Relaxed surfaces of MoTe (P63/m)

Miller indices refer to the conventional cell with roughly a = 9.1 Å, c = 4.6 Å. A slab's termination, or an adsorbate's site, needn't be the most stable one. Unless it was free, the lattice is the bulk crystal's, which may come from another functional.

A (10-10) slab (12 Mo and 12 Te atoms), relaxed in r2SCAN+rVV10:
24
Lattice="4.5497 0 0 0 9.0983 0 0 0 28.742" pbc="T T F"
Te 3.412 5.334 7.286
Te 1.137 2.213 8.169
Mo 1.137 4.914 8.944
Mo 3.412 3.441 9.355
Te 1.137 7.658 9.534
Mo 3.412 6.014 10.004
Mo 1.137 3.067 10.84
Te 3.412 1.431 11.317
Mo 1.137 5.65 11.489
Mo 3.412 4.175 11.909
Te 3.412 6.875 12.679
Te 1.137 3.757 13.563
Te 3.412 0.793 15.179
Te 1.137 6.773 16.063
Mo 1.137 0.374 16.833
Mo 3.412 7.997 17.253
Te 1.137 3.118 17.425
Mo 3.412 1.483 17.902
Mo 1.137 7.633 18.738
Te 3.412 5.989 19.208
Mo 1.137 1.108 19.387
Mo 3.412 8.733 19.798
Te 3.412 2.336 20.573
Te 1.137 8.314 21.456

A (12-30) slab (24 Mo and 24 Te atoms), relaxed in r2SCAN+rVV10:
48
Lattice="4.5497 0 0 0 24.0719 0 0 0 29.3024" pbc="T T F"
Te 1.137 0.278 7.284
Te 3.412 3.515 7.482
Mo 3.412 1.046 8.811
Mo 1.137 2.565 8.905
Te 3.412 22.561 9.984
Mo 1.137 0.193 10.085
Mo 3.412 3.249 10.271
Te 1.137 8.854 10.3
Te 1.137 4.958 10.375
Te 3.412 12.091 10.484
Mo 3.412 0.878 11.455
Mo 1.137 2.414 11.55
Mo 3.412 9.628 11.824
Mo 1.137 11.153 11.914
Te 1.137 24.015 12.883
Te 3.412 7.085 13.018
Te 3.412 3.172 13.078
Mo 1.137 8.786 13.104
Te 1.137 17.443 13.218
Mo 3.412 11.851 13.277
Te 1.137 13.558 13.357
Te 3.412 20.672 13.402
Mo 3.412 9.491 14.466
Mo 1.137 11.025 14.557
Mo 3.412 18.205 14.745
Mo 1.137 19.74 14.836
Te 1.137 8.559 15.9
Te 3.412 15.672 15.945
Mo 1.137 17.379 16.025
Te 3.412 11.788 16.085
Te 1.137 1.987 16.224
Mo 3.412 20.444 16.198
Te 1.137 22.145 16.285
Te 3.412 5.215 16.42
Mo 3.412 18.077 17.388
Mo 1.137 19.602 17.479
Mo 3.412 2.744 17.752
Mo 1.137 4.281 17.847
Te 1.137 17.139 18.818
Te 3.412 0.2 18.927
Mo 1.137 1.909 19.031
Te 3.412 20.376 19.002
Mo 3.412 4.965 19.217
Te 1.137 6.669 19.318
Mo 3.412 2.593 20.397
Mo 1.137 4.112 20.492
Te 1.137 1.643 21.82
Te 3.412 4.88 22.018

A (31-40) slab (30 Mo and 30 Te atoms), relaxed in r2SCAN+rVV10:
60
Lattice="4.5497 0 0 0 32.8045 0 0 0 29.8012" pbc="T T F"
Te 1.137 30.205 7.273
Te 3.412 0.223 8.871
Te 3.412 27.414 8.915
Mo 3.412 30.226 8.981
Te 1.137 21.429 9.572
Mo 1.137 31.55 9.732
Mo 1.137 28.901 9.754
Te 3.412 18.624 11.195
Te 3.412 24.236 11.179
Mo 3.412 21.432 11.283
Mo 3.412 28.915 11.284
Mo 3.412 31.566 11.26
Te 1.137 12.709 11.667
Mo 1.137 20.104 12.045
Mo 1.137 22.758 12.037
Mo 1.137 30.254 12.045
Te 1.137 0.251 12.102
Te 1.137 27.45 12.159
Te 3.412 9.85 13.207
Mo 3.412 12.654 13.379
Te 3.412 15.459 13.355
Mo 3.412 20.115 13.571
Mo 3.412 22.771 13.572
Te 3.412 30.262 13.749
Te 1.137 3.786 13.754
Mo 1.137 11.309 14.098
Mo 1.137 13.965 14.173
Mo 1.137 21.454 14.339
Te 1.137 18.65 14.443
Te 1.137 24.258 14.411
Te 3.412 0.976 15.39
Te 3.412 6.584 15.358
Mo 3.412 3.78 15.462
Mo 3.412 11.27 15.628
Mo 3.412 13.926 15.703
Te 3.412 21.449 16.048
Te 1.137 27.777 16.052
Mo 1.137 2.463 16.229
Mo 1.137 5.119 16.23
Te 1.137 9.775 16.446
Mo 1.137 12.58 16.422
Te 1.137 15.384 16.595
Te 3.412 30.589 17.643
Te 3.412 24.983 17.699
Mo 3.412 2.477 17.764
Mo 3.412 5.13 17.757
Mo 3.412 27.785 17.757
Te 3.412 12.526 18.134
Mo 1.137 3.802 18.518
Mo 1.137 26.473 18.541
Mo 1.137 29.124 18.517
Te 1.137 0.999 18.622
Te 1.137 6.61 18.606
Mo 3.412 29.138 20.047
Mo 3.412 26.489 20.069
Te 3.412 3.806 20.229
Mo 1.137 27.813 20.82
Te 1.137 25.011 20.93
Te 1.137 30.625 20.886
Te 3.412 27.834 22.529

A (11-20) slab (18 Mo and 18 Te atoms), relaxed in r2SCAN+rVV10:
36
Lattice="4.5497 0 0 0 15.7588 0 0 0 29.9126" pbc="T T F"
Te 1.137 14.871 7.292
Te 3.412 2.258 8.084
Mo 3.412 15.344 8.934
Mo 1.137 1.061 9.307
Te 3.412 12.615 9.616
Mo 1.137 14.271 10.03
Mo 3.412 1.481 10.775
Te 1.137 3.142 11.193
Mo 3.412 14.69 11.502
Te 1.137 6.995 11.837
Mo 1.137 0.424 11.879
Te 3.412 10.129 12.635
Te 1.137 13.508 12.733
Te 3.412 0.886 13.521
Mo 3.412 7.453 13.483
Mo 1.137 8.942 13.863
Te 3.412 4.732 14.17
Mo 1.137 6.388 14.577
Mo 3.412 9.371 15.335
Te 1.137 11.027 15.743
Mo 3.412 6.817 16.049
Mo 1.137 8.306 16.43
Te 1.137 14.873 16.391
Te 3.412 2.251 17.179
Te 1.137 5.63 17.278
Mo 3.412 15.335 18.034
Te 3.412 8.764 18.076
Mo 1.137 1.069 18.41
Te 3.412 12.617 18.719
Mo 1.137 14.278 19.137
Mo 3.412 1.487 19.883
Te 1.137 3.144 20.297
Mo 3.412 14.698 20.606
Mo 1.137 0.415 20.979
Te 1.137 13.501 21.829
Te 3.412 0.888 22.621

A (21-30) slab (24 Mo and 24 Te atoms), relaxed in r2SCAN+rVV10:
48
Lattice="4.5497 0 0 0 24.0719 0 0 0 29.9703" pbc="T T F"
Te 1.137 22.056 7.29
Te 3.412 0.929 8.656
Mo 3.412 22.216 8.991
Te 3.412 19.408 9.154
Mo 1.137 23.596 9.633
Mo 1.137 20.958 9.869
Te 1.137 13.474 10.298
Mo 3.412 23.736 11.155
Mo 3.412 21.095 11.394
Te 3.412 16.404 11.671
Te 1.137 1.218 11.873
Mo 3.412 13.617 12.004
Mo 1.137 22.492 12.043
Te 3.412 10.81 12.148
Te 1.137 19.705 12.384
Mo 1.137 15.001 12.646
Mo 1.137 12.357 12.871
Te 1.137 4.889 13.218
Te 3.412 22.639 13.741
Mo 3.412 15.139 14.175
Mo 3.412 12.492 14.393
Te 3.412 7.812 14.59
Mo 3.412 5.025 14.922
Te 1.137 16.69 14.889
Mo 1.137 13.889 15.048
Te 3.412 2.223 15.081
Te 1.137 11.102 15.38
Mo 1.137 6.422 15.577
Mo 1.137 3.774 15.795
Te 1.137 20.346 16.229
Te 3.412 14.024 16.752
Mo 3.412 6.557 17.1
Mo 3.412 3.913 17.324
Te 3.412 23.281 17.586
Te 1.137 8.104 17.823
Mo 3.412 20.494 17.927
Mo 1.137 5.297 17.967
Te 3.412 17.696 18.098
Te 1.137 2.51 18.299
Mo 1.137 21.89 18.576
Mo 1.137 19.249 18.815
Te 3.412 5.44 19.672
Mo 3.412 22.028 20.101
Mo 3.412 19.389 20.338
Te 1.137 23.578 20.816
Mo 1.137 20.77 20.979
Te 1.137 17.984 21.314
Te 3.412 20.929 22.68

A (12-31) slab (30 Mo and 30 Te atoms), relaxed in r2SCAN+rVV10:
60
Lattice="10.1725 0 0 0.001 12.8677 0 0 0 30.3254" pbc="T T F"
Te 4.785 10.863 7.29
Te 8.655 11.049 8.372
Mo 6.598 9.241 8.523
Te 8.221 7.178 9.269
Mo 4.37 9.718 9.722
Mo 6.236 11.545 9.696
Te 6.88 1.429 9.795
Mo 6.023 7.937 10.689
Mo 7.973 9.672 10.707
Te 0.524 1.386 10.862
Mo 8.58 12.345 10.896
Te 3.803 12.084 10.985
Te 3.541 8.131 11.787
Te 0.243 10.444 11.883
Mo 5.594 10.176 11.984
Mo 6.294 12.841 12.119
Mo 8.297 1.856 12.23
Te 8.953 4.629 12.284
Te 7.35 8.264 13.056
Mo 7.952 11.033 13.106
Mo 9.948 0.04 13.21
Te 5.847 2.46 13.449
Mo 0.468 2.683 13.398
Te 2.597 4.578 13.364
Mo 7.648 0.552 14.438
Te 2.266 0.763 14.377
Te 5.544 11.502 14.479
Mo 8.345 3.199 14.617
Mo 0.185 5.062 14.72
Te 0.846 7.836 14.775
Mo 9.989 1.374 15.606
Te 9.329 11.468 15.55
Mo 1.829 3.237 15.708
Te 4.631 7.802 15.847
Te 7.908 5.673 15.949
Mo 2.527 5.884 15.887
Mo 9.706 3.753 16.928
Te 4.327 3.976 16.876
Te 7.577 1.858 16.961
Mo 0.227 6.396 17.115
Mo 2.224 8.271 17.219
Te 2.826 11.04 17.269
Te 1.221 1.807 18.041
Mo 1.877 4.58 18.095
Mo 3.881 6.463 18.206
Mo 4.582 9.128 18.342
Te 9.932 8.86 18.442
Te 6.635 11.173 18.538
Te 6.372 7.22 19.341
Mo 1.595 6.959 19.429
Te 9.65 5.05 19.464
Mo 2.202 9.632 19.618
Mo 4.152 11.367 19.636
Te 3.295 5.007 20.53
Mo 3.94 7.759 20.629
Mo 5.806 9.586 20.604
Te 1.954 12.126 21.057
Mo 3.577 10.063 21.802
Te 1.52 8.254 21.953
Te 5.391 8.441 23.036

A (21-31) slab (30 Mo and 30 Te atoms), relaxed in r2SCAN+rVV10:
60
Lattice="10.1725 0 0 -0.001 12.8677 0 0 0 28.8974" pbc="T T F"
Te 3.956 4.928 7.295
Te 4.837 8.847 7.395
Te 8.645 7.614 7.588
Mo 6.174 6.472 7.69
Mo 4.211 6.938 9.346
Mo 5.575 4.716 9.474
Mo 6.588 8.307 9.51
Mo 7.834 6.019 9.636
Te 1.763 8.269 9.807
Te 2.841 12.085 9.88
Mo 4.23 9.598 10.064
Te 6.641 11.054 10.173
Te 7.421 3.932 11.333
Te 3.529 5.022 11.276
Mo 5.946 6.432 11.41
Te 8.378 7.817 11.621
Mo 3.598 7.795 11.881
Mo 2.237 10.186 11.854
Mo 4.534 11.492 12.034
Mo 5.894 9.108 12.057
Te 9.923 11.51 12.276
Te 0.813 2.45 12.374
Mo 2.207 12.838 12.556
Te 4.627 1.394 12.677
Te 1.481 8.243 13.733
Mo 3.888 9.674 13.855
Te 5.302 7.212 14.046
Te 6.344 11.001 14.128
Mo 0.212 0.546 14.341
Mo 1.551 11.023 14.372
Mo 2.515 1.847 14.526
Mo 3.855 12.324 14.556
Te 7.895 1.868 14.769
Te 8.938 5.658 14.852
Mo 0.179 3.195 15.042
Te 2.586 4.627 15.165
Te 9.613 11.476 16.22
Mo 1.86 0.031 16.342
Te 3.254 10.42 16.524
Te 4.316 1.359 16.621
Mo 8.346 3.762 16.84
Mo 9.706 1.378 16.863
Mo 1.829 2.683 17.044
Mo 0.469 5.074 17.017
Te 5.862 5.053 17.276
Mo 8.293 6.437 17.488
Te 0.538 7.847 17.621
Te 6.819 8.937 17.564
Te 7.598 1.815 18.725
Mo 10.01 3.271 18.833
Te 1.226 0.785 19.017
Te 2.304 4.601 19.09
Mo 6.406 6.851 19.261
Mo 7.651 4.562 19.388
Mo 8.665 8.154 19.423
Mo 10.028 5.931 19.551
Mo 8.065 6.398 21.207
Te 5.594 5.256 21.31
Te 9.403 4.023 21.502
Te 0.111 7.941 21.602

A (30-31) slab (30 Mo and 30 Te atoms), relaxed in r2SCAN+rVV10:
60
Lattice="9.0983 0 0 4.5492 15.7602 0 0 0 28.7266" pbc="T T F"
Te 11.282 13.767 7.234
Te 3.689 0.557 7.68
Mo 8.7 13.641 8.098
Te 6.061 13.024 8.493
Mo 10.206 15.331 9.403
Te 6.853 2.125 9.542
Mo 10.554 12.753 9.655
Te 3.751 4.517 9.936
Mo 7.554 14.971 10.031
Mo 4.157 1.71 10.236
Mo 8.022 12.406 10.269
Te 1.415 1.427 10.772
Te 12.22 14.358 11.102
Mo 5.644 3.49 11.73
Te 9.922 11.118 11.736
Mo 9.499 14.008 11.701
Te 6.881 6.05 11.846
Mo 6.02 0.776 11.862
Te 3.778 8.475 12.217
Mo 3.079 3.167 12.295
Mo 3.453 0.445 12.443
Te 6.799 13.635 12.382
Mo 4.182 5.67 12.515
Te 10.537 5.379 13.014
Te 7.661 2.498 13.418
Mo 4.92 2.218 13.932
Mo 5.657 7.423 14.015
Te 6.875 10.002 14.122
Mo 6.02 4.712 14.16
Te 9.923 15.179 14.231
Te 3.724 12.404 14.495
Te 2.223 1.821 14.605
Mo 3.079 7.11 14.566
Mo 3.442 4.4 14.712
Mo 4.179 9.605 14.795
Te 10.536 9.324 15.309
Te 7.66 6.444 15.713
Mo 4.916 6.153 16.211
Mo 5.645 11.378 16.283
Te 6.848 13.948 16.345
Mo 6.019 8.656 16.431
Te 5.32 3.348 16.51
Te 2.217 5.772 16.881
Mo 12.176 11.047 16.865
Te 8.275 0.705 16.991
Mo 3.455 8.333 16.997
Mo 4.148 13.575 17.026
Te 10.525 13.224 17.625
Te 7.684 10.395 17.954
Mo 4.941 10.113 18.49
Mo 5.626 15.177 18.458
Mo 6.094 12.612 18.696
Te 5.347 7.305 18.791
Mo 12.192 14.83 19.072
Te 11.344 9.698 19.185
Mo 12.54 12.252 19.323
Te 7.587 14.559 20.233
Mo 4.947 13.941 20.628
Te 5.409 11.266 21.047
Te 11.463 13.816 21.492

A (11-21) slab (24 Mo and 24 Te atoms), relaxed in r2SCAN+rVV10:
48
Lattice="10.1725 0 0 -2.0339 9.9671 0 0 0 30.2478" pbc="T T F"
Te 6.61 6.641 7.223
Mo 4.411 6.934 8.807
Mo 6.028 4.993 9.31
Te 4.946 9.554 9.428
Te 1.875 7.008 9.838
Mo 6.677 7.426 10.002
Te 8.45 5.318 10.537
Te -1.408 9.262 10.518
Mo 3.745 5.168 10.58
Te 5.241 2.905 10.876
Mo 4.278 7.614 11.328
Mo 5.985 5.537 11.867
Mo 6.317 9.369 11.909
Mo 7.965 7.367 12.434
Te 8.987 2.076 12.663
Te 3.846 9.665 13.222
Te 3.548 5.702 13.256
Mo -1.535 9.888 13.286
Mo 5.648 7.557 13.711
Te 2.606 1.782 13.765
Te 0.264 7.797 13.778
Te 7.338 5.397 14.339
Mo 8.354 0.113 14.559
Mo 7.966 8.074 15.087
Mo 0.175 1.896 15.161
Mo -0.214 9.857 15.689
Te 0.802 4.573 15.909
Te 7.877 2.172 16.47
Mo 2.493 2.412 16.536
Te 5.535 8.187 16.482
Mo 9.676 0.081 16.962
Te 4.294 0.304 17.026
Te 4.592 4.267 16.992
Te -0.847 7.894 17.585
Mo 0.176 2.602 17.813
Mo 1.824 0.6 18.338
Mo 2.156 4.432 18.381
Mo 3.863 2.355 18.92
Te 2.899 7.065 19.371
Te 9.549 0.707 19.729
Te -0.309 4.652 19.711
Mo 4.395 4.802 19.668
Mo 1.463 2.543 20.246
Te 6.265 2.961 20.41
Te 3.194 0.416 20.82
Mo 2.113 4.977 20.938
Mo 3.73 3.036 21.441
Te 1.53 3.328 23.025

A (10-12) slab (30 Mo and 30 Te atoms), relaxed in r2SCAN+rVV10:
60
Lattice="9.0983 0 0 0 16.4024 0 0 0 26.7604" pbc="T T F"
Te 6.813 11.316 7.185
Te 1.595 9.874 7.483
Mo 4.225 10.606 7.669
Mo 6.07 8.881 8.178
Mo 3.551 8.194 8.346
Te 5.461 6.252 8.534
Te 3.74 12.808 9.242
Te 2.127 3.711 9.304
Te 6.015 2.284 9.778
Mo 5.704 10.896 9.8
Mo 8.651 3.018 9.872
Mo 3.055 10.191 9.964
Mo 1.407 1.286 10.339
Te 7.72 9.03 10.355
Mo 5.003 8.337 10.505
Mo 8.023 0.614 10.562
Te 2.301 7.587 10.699
Te 0.819 15.055 10.75
Te 8.204 5.219 11.442
Te 6.863 12.634 11.708
Mo 4.17 11.832 11.873
Mo 1.094 3.306 11.971
Te 1.431 11.238 12.036
Mo 7.542 2.601 12.205
Mo 6.034 10.038 12.4
Te 3.125 1.423 12.466
Mo 3.481 9.377 12.555
Mo 0.414 0.744 12.708
Te 6.816 16.394 12.944
Te 5.396 7.407 13.151
Te 3.702 14.044 13.609
Te 2.282 5.057 13.817
Mo 8.685 4.304 14.052
Mo 5.618 12.073 14.206
Te 5.974 3.625 14.294
Mo 3.064 11.413 14.36
Mo 1.557 2.447 14.555
Te 7.668 10.212 14.724
Mo 8.004 1.742 14.79
Mo 4.928 9.618 14.887
Te 2.236 8.817 15.053
Te 0.895 16.232 15.319
Te 8.279 6.395 16.01
Te 6.797 13.864 16.061
Mo 1.076 4.434 16.198
Mo 4.095 13.114 16.255
Mo 7.691 3.762 16.421
Te 1.378 12.42 16.405
Mo 6.044 11.26 16.796
Mo 0.448 2.03 16.889
Te 3.083 2.764 16.983
Mo 3.394 10.554 16.96
Te 6.971 1.337 17.457
Te 5.359 8.642 17.518
Te 3.637 15.199 18.227
Mo 5.547 13.256 18.415
Mo 3.028 12.569 18.583
Mo 4.873 10.845 19.091
Te 7.503 11.577 19.277
Te 2.285 10.135 19.575

A (20-21) slab (24 Mo and 24 Te atoms), relaxed in r2SCAN+rVV10:
48
Lattice="9.0983 0 0 4.5492 12.0368 0 0 0 29.7534" pbc="T T F"
Te 8.205 11.351 7.254
Mo 10.086 10.31 8.927
Te 6.788 0.662 9.396
Mo 7.603 9.865 9.458
Mo 4.089 0.167 9.983
Te 12.053 8.81 10.063
Te 3.692 2.951 10.278
Te 5.925 11.75 10.529
Mo 9.439 8.651 10.832
Te 6.849 7.9 11.207
Mo 10.586 10.918 11.427
Mo 5.605 1.57 11.81
Mo 7.937 10.461 11.982
Mo 3.05 1.142 12.327
Te 6.855 4.061 12.409
Mo 4.162 3.562 13.017
Te 7.648 0.292 13.268
Te 3.761 6.377 13.276
Te 1.424 3.183 13.48
Te 9.904 9.134 13.485
Mo 9.456 11.927 13.736
Mo 6.007 2.304 14.427
Te 6.765 11.424 14.363
Mo 5.654 4.995 14.818
Mo 3.445 1.887 14.935
Mo 3.092 4.578 15.326
Te 6.883 7.494 15.39
Mo 4.192 6.991 16.018
Te 7.675 3.698 16.273
Te 3.744 9.784 16.268
Te 5.337 0.504 16.477
Te 10.548 6.589 16.485
Mo 4.937 3.319 16.736
Te 2.243 2.82 17.345
Mo 6.048 5.74 17.427
Mo 5.711 8.457 17.771
Mo 3.493 5.312 17.943
Mo 3.061 8 18.327
Te 6.799 11.018 18.546
Mo 4.209 10.268 18.921
Te 7.722 7.168 19.225
Te 5.406 3.93 19.476
Te 10.692 10.108 19.69
Mo 5.009 6.714 19.77
Mo 6.045 9.053 20.295
Te 11.409 6.219 20.358
Mo 3.562 8.608 20.826
Te 5.442 7.567 22.499

A (10-11) slab (18 Mo and 18 Te atoms), relaxed in r2SCAN+rVV10:
36
Lattice="9.0983 0 0 4.5492 9.0986 0 0 0 27.5717" pbc="T T F"
Te 8.213 6.656 7.216
Mo 10.088 5.09 8.426
Mo 7.599 4.504 8.777
Te 2.941 3.277 8.979
Mo 9.421 2.884 9.65
Te 11.348 7.173 9.677
Te 6.822 2.069 9.765
Mo 8.648 6.519 10.065
Te 5.932 5.928 10.429
Mo 10.586 4.803 10.977
Te 8.272 9.041 11.292
Mo 7.934 4.2 11.352
Te 9.891 2.43 12.311
Mo 10.171 7.203 12.257
Mo 7.617 6.634 12.603
Te 3.115 5.505 13.187
Mo 9.472 4.975 13.495
Te 6.867 0.257 13.64
Te 6.781 4.295 13.932
Mo 8.725 8.675 14.077
Te 5.983 8.145 14.385
Mo 10.58 7.017 14.969
Te 3.756 2.121 15.26
Mo 8.026 6.448 15.315
Mo 5.713 0.351 16.22
Te 9.925 4.609 16.28
Mo 7.611 8.847 16.594
Te 12.264 7.722 17.143
Mo 9.549 7.131 17.507
Te 6.826 2.482 17.806
Mo 4.227 1.667 17.921
Te 6.849 6.477 17.895
Te 1.608 1.275 18.592
Mo 6.049 0.048 18.795
Mo 8.108 8.56 19.146
Te 9.983 6.995 20.356
